Relaxed structures from a DFT study of interstitial F in amorphous In-Ga oxide (In:Ga = 1:2)

They can include metastable forms and reference structures, such as a clean host or a free molecule. Learned potentials proposed many of the starting structures, and made any amorphous part.

A periodic cell (FGa48In24O108, charge -1), relaxed in r2SCAN:
181
Lattice="13.0356 0 0 0 13.0356 0 0 0 13.0356" pbc="T T T"
Ga 10.911 0.489 0.099
O 3.82 2.77 0.135
O 1.204 6.432 0.161
O 6.449 4.591 0.277
O 6.256 8.641 0.328
O 11.384 2.232 0.418
O 4.386 10.828 0.37
Ga 13 3.126 0.566
O 3.954 5.651 0.677
O 8.892 8.251 0.703
Ga 10.003 9.811 0.806
In 2.786 1.061 0.945
O 3.367 8.437 0.912
Ga 4.78 4.052 1.007
Ga 7.992 4.057 1.238
In 2.426 10.382 1.219
In 5.693 12.198 1.277
O 7.308 2.308 1.396
O 0.546 9.361 1.428
In 10.317 6.899 1.729
O 10.946 12.601 1.694
O 1.528 12.471 1.752
O 0.963 3.961 1.864
Ga 0.963 5.838 1.87
In 7.388 9.214 1.987
O 8.945 10.687 2.028
O 9.111 5.234 2.077
In 4.177 7.055 2.211
O 10.959 8.84 2.167
O 4.36 0.354 2.301
O 12.264 6.171 2.355
O 7.58 12.986 2.496
Ga 9.362 12.368 2.672
O 4.743 3.731 2.804
O 6.108 10.739 2.759
In 12.779 12.808 2.814
O 2.248 1.774 2.962
O 5.938 6.144 3.031
O 2.344 6.282 3.013
Ga 12.553 9.227 2.96
O 12.476 1.807 3.05
Ga 7.721 1.808 3.165
O 2.986 10.636 3.241
O 7.524 3.741 3.446
O 9.554 1.553 3.537
Ga 0.915 2.992 3.463
In 2.79 12.661 3.586
O 4.893 8.374 3.661
O 12.543 10.93 3.716
O 7.813 8.311 3.817
Ga 4.62 10.121 3.763
Ga 8.814 5.106 3.979
O 10.029 6.698 4.036
Ga 11.101 2.528 4.149
Ga 5.919 4.588 4.098
In 3.862 2.448 4.195
In 12.098 6.135 4.431
Ga 6.294 7.371 4.439
O 12.972 8.1 4.353
In 6.932 11.982 4.375
O 12.575 3.89 4.456
O 9.318 12.155 4.519
Ga 2.668 5.589 4.704
O 7.122 0.993 4.819
O 2.204 3.757 4.782
O 0.973 12.833 4.801
O 9.994 3.964 4.858
Ga 9.343 8.249 4.858
O 7.359 5.777 5.166
O 5.147 11.078 5.234
O 3.524 0.656 5.251
O 4.319 6.011 5.291
O 5.354 3.32 5.373
O 10.49 9.581 5.428
Ga 0.336 11.178 5.358
Ga 9.221 0.806 5.519
O 11.061 1.32 5.643
O 1.148 6.121 5.621
O 7.63 10.468 5.667
O 1.565 9.895 5.756
Ga 1.049 8.034 5.915
Ga 9.365 10.947 6.093
O 5.991 8.122 6.21
Ga 1.93 0.756 6.316
In 0.427 4.178 6.371
O 11.644 5.588 6.383
O 0.606 2.001 6.623
In 6.462 2.085 6.59
O 8.556 2.287 6.554
O 8.992 7.541 6.57
O 2.904 8.063 6.612
Ga 6.065 9.993 6.591
Ga 9.751 3.656 6.704
Ga 4.489 7.111 6.887
O 12.329 11.22 6.87
Ga 7.531 6.27 7.044
O 9.215 12.586 6.991
Ga 11.983 1.454 7.232
O 12.691 8.2 7.233
Ga 2.769 9.878 7.195
Ga 10.404 6.5 7.282
Ga 11.481 9.611 7.311
O 2.085 12.149 7.269
O 6.163 0.196 7.468
O 3.223 1.564 7.57
O 9.028 5.139 7.555
O 5.766 5.805 7.573
O 4.493 10.529 7.642
O 11.238 3.134 7.713
In 4.155 12.708 7.725
O 9.736 9.981 7.861
O 0.717 4.474 8.329
O 7.046 10.23 8.287
O 6.195 3.062 8.481
O 3.359 4.428 8.616
In 7.876 12.541 8.555
O 12.138 0.407 8.735
O 4.558 7.971 8.737
Ga 8.411 8.988 8.676
In 0.501 11.498 8.673
Ga 5.19 4.579 8.835
O 7.599 7.271 8.765
O 1.953 9.792 8.855
Ga 2.923 2.619 8.963
O 10.819 7.058 8.952
O 8.673 1.426 9.309
O 1.898 7.163 9.288
O 12.099 9.929 9.284
In 12.901 7.817 9.373
In 12.025 4.129 9.469
Ga 1.857 5.34 9.554
In 5.455 10.57 9.723
Ga 7.542 2.783 9.758
Ga 5.938 7.345 9.791
O 4.201 12.369 9.797
Ga 3.066 8.493 9.851
In 10.475 0.703 10.072
O 1.476 2.642 10.132
O 9.404 11.907 10.145
O 7.867 4.5 10.231
In 9.212 6.314 10.169
O 1.384 12.475 10.241
O 6.774 12.171 10.323
O 4.053 2.403 10.432
O 5.457 5.629 10.395
O 0.028 5.769 10.355
O 9.112 8.703 10.411
In 10.527 10.219 10.648
O 11.569 2.445 10.713
O 10.481 4.804 10.684
O 6.298 8.89 10.771
In 0.341 1.085 10.925
O 3.78 10.032 10.903
In 5.152 0.706 11.133
Ga 2.751 11.653 11.215
O 6.715 2.163 11.306
O 2.534 4.877 11.281
O 3.748 7.636 11.45
O 12.936 8.131 11.496
Ga 2.737 3.053 11.644
Ga 6.822 5.142 11.604
O 11.787 12.925 11.64
O 7.786 6.721 11.66
Ga 8.069 12.041 11.688
Ga 10.667 3.584 12.099
Ga 12.718 6.276 12.093
Ga 7.736 8.591 12.073
O 3.418 0.074 12.233
O 1.533 10.631 12.329
O 9.181 0.488 12.373
Ga 2.902 6.337 12.391
O 8.506 10.405 12.373
Ga 4.555 9.084 12.603
O 11.32 10.177 12.587
O 1.241 2.075 12.71
O 12.207 4.531 12.731
F 10.997 6.822 12.737
Ga 0.068 9.546 12.66
O 6.66 13.026 12.717
Ga 7.783 1.7 12.756
O 8.937 3.37 12.75

A periodic cell (FGa48In24O108, charge -1), relaxed in HSE06:
181
Lattice="13.0356 0 0 0 13.0356 0 0 0 13.0356" pbc="T T T"
Ga 10.909 0.498 0.105
O 3.803 2.783 0.14
O 1.208 6.413 0.165
O 6.456 4.574 0.262
O 6.264 8.687 0.298
O 11.393 2.235 0.417
O 4.355 10.829 0.377
Ga 13.005 3.124 0.542
O 3.967 5.658 0.679
O 8.891 8.247 0.704
Ga 10.008 9.794 0.793
In 2.783 1.065 0.942
O 3.373 8.448 0.95
Ga 4.782 4.054 1.003
Ga 8.01 4.05 1.214
In 2.414 10.384 1.239
In 5.668 12.188 1.264
O 7.346 2.304 1.399
O 0.541 9.37 1.434
In 10.313 6.898 1.738
O 10.947 12.622 1.706
O 1.518 12.487 1.763
O 0.929 3.952 1.866
Ga 0.947 5.824 1.871
In 7.396 9.22 1.969
O 8.955 10.678 2.009
O 9.101 5.236 2.072
In 4.146 7.047 2.233
O 10.966 8.832 2.157
O 4.344 0.342 2.275
O 12.26 6.173 2.367
O 7.595 12.982 2.505
O 6.117 10.743 2.736
Ga 9.366 12.347 2.673
O 4.764 3.706 2.794
In 12.778 12.805 2.824
O 2.252 1.792 2.95
O 5.901 6.136 3.046
O 2.33 6.26 3.014
Ga 12.548 9.232 2.966
O 12.474 1.789 3.095
Ga 7.738 1.799 3.171
O 3.002 10.668 3.24
O 7.537 3.732 3.449
Ga 0.901 2.988 3.465
O 9.557 1.559 3.574
O 4.895 8.381 3.644
In 2.787 12.685 3.58
Ga 4.631 10.129 3.744
O 12.552 10.932 3.724
O 7.807 8.306 3.794
Ga 8.819 5.099 3.976
O 10.027 6.697 4.024
Ga 5.938 4.566 4.08
In 3.841 2.479 4.2
Ga 11.102 2.524 4.178
In 12.095 6.146 4.433
Ga 6.289 7.374 4.427
O 12.97 8.102 4.357
In 6.941 11.979 4.362
O 12.57 3.893 4.466
O 9.324 12.149 4.517
Ga 2.647 5.592 4.716
O 7.129 0.98 4.823
O 2.192 3.764 4.774
Ga 9.333 8.244 4.847
O 0.982 12.828 4.807
O 9.991 3.967 4.872
O 3.505 0.689 5.233
O 7.356 5.778 5.15
O 5.165 11.081 5.211
O 4.287 6.016 5.31
O 5.362 3.313 5.361
O 10.474 9.574 5.428
Ga 0.345 11.18 5.367
Ga 9.215 0.8 5.519
O 1.132 6.124 5.626
O 7.626 10.464 5.647
O 11.048 1.33 5.677
O 1.565 9.897 5.769
Ga 1.036 8.04 5.928
Ga 9.35 10.937 6.091
O 5.974 8.133 6.19
Ga 1.933 0.761 6.319
In 0.401 4.191 6.378
O 11.646 5.61 6.376
O 8.992 7.52 6.544
O 0.608 2.01 6.622
In 6.458 2.083 6.586
O 8.545 2.278 6.562
O 2.888 8.062 6.622
Ga 6.064 10 6.577
Ga 9.74 3.642 6.709
Ga 4.482 7.122 6.873
O 12.347 11.211 6.884
Ga 7.537 6.266 7.027
O 9.178 12.573 6.984
Ga 11.993 1.47 7.245
O 12.69 8.211 7.25
Ga 2.776 9.869 7.201
Ga 10.392 6.494 7.278
Ga 11.479 9.617 7.321
O 2.086 12.165 7.283
O 6.145 0.224 7.498
O 9.022 5.132 7.544
O 3.227 1.556 7.58
O 5.772 5.83 7.576
O 4.491 10.543 7.627
O 11.24 3.151 7.715
O 9.73 9.968 7.849
In 4.146 12.711 7.759
O 0.715 4.465 8.333
O 7.036 10.228 8.271
O 6.207 3.082 8.475
O 3.368 4.425 8.63
In 7.871 12.572 8.56
O 12.137 0.419 8.741
O 7.619 7.274 8.748
O 4.546 7.972 8.733
Ga 8.401 9.004 8.688
In 0.518 11.482 8.678
Ga 5.198 4.594 8.826
O 10.812 7.044 8.947
O 1.967 9.797 8.861
Ga 2.941 2.619 8.968
O 8.682 1.432 9.325
O 1.886 7.167 9.309
O 12.096 9.929 9.293
In 12.891 7.814 9.38
In 12.022 4.133 9.472
Ga 1.853 5.342 9.549
Ga 5.953 7.351 9.744
In 5.464 10.566 9.718
Ga 7.535 2.783 9.765
O 4.217 12.361 9.813
Ga 3.068 8.489 9.86
In 10.484 0.704 10.072
O 1.494 2.619 10.131
O 9.42 11.915 10.148
O 7.863 4.495 10.247
In 9.213 6.308 10.162
O 0.021 5.77 10.348
O 6.79 12.155 10.318
O 1.376 12.451 10.258
O 4.06 2.389 10.439
O 5.472 5.651 10.38
O 9.124 8.714 10.402
In 10.527 10.225 10.648
O 11.575 2.448 10.705
O 10.476 4.801 10.673
O 6.328 8.883 10.723
In 0.347 1.077 10.915
O 3.8 10.03 10.905
In 5.151 0.697 11.14
Ga 2.756 11.643 11.234
O 6.724 2.126 11.303
O 2.53 4.87 11.275
O 3.721 7.65 11.476
O 12.943 8.126 11.5
Ga 2.739 3.045 11.637
Ga 6.821 5.169 11.601
O 11.787 12.951 11.645
O 7.808 6.729 11.654
Ga 8.077 12.036 11.685
Ga 10.673 3.582 12.087
Ga 12.727 6.273 12.089
Ga 7.737 8.601 12.05
O 3.423 0.075 12.237
O 1.544 10.62 12.346
O 9.178 0.474 12.39
Ga 2.903 6.318 12.391
O 8.52 10.399 12.359
Ga 4.532 9.087 12.625
O 11.325 10.169 12.577
O 1.243 2.07 12.698
O 8.951 3.355 12.741
O 12.214 4.525 12.709
Ga 0.073 9.541 12.663
O 6.655 13.003 12.72
Ga 7.786 1.685 12.758
F 11.016 6.815 12.759
